Relaxed crystal structures

AgPd2Se3 (P-3m1), relaxed in r2SCAN+rVV10:
{"group": "P-3m1", "cell": {"a": 7.342, "c": 5.149}, "sites": [["Ag", "2d", "1/3", "2/3", 0.3575], ["Pd", "1a", 0, 0, 0], ["Pd", "3e", 0.5, 0, 0], ["Se", "6i", 0.1735, 0.8265, 0.7506]]}

AgIn3As2Se2 (Fmm2), relaxed in r2SCAN+rVV10:
{"group": "Fmm2", "cell": {"a": 8.71, "b": 8.584, "c": 11.956}, "sites": [["Ag", "4a", 0, 0, 0], ["In", "4a", 0, 0, 0.5151], ["In", "8b", 0.25, 0.25, 0.243], ["As", "8d", 0.2411, 0, 0.1209], ["Se", "8c", 0, 0.2559, 0.8752]]}

AgAlSeS (I212121), relaxed in r2SCAN+rVV10:
{"group": "I2_12_12_1", "cell": {"a": 5.948, "b": 5.728, "c": 10.571}, "sites": [["Ag", "4c", 0, 0.25, 0.1445], ["Al", "4c", 0, 0.25, 0.6281], ["S", "4a", 0.699, 0, 0.25], ["Se", "4b", 0.25, 0.9722, 0]]}
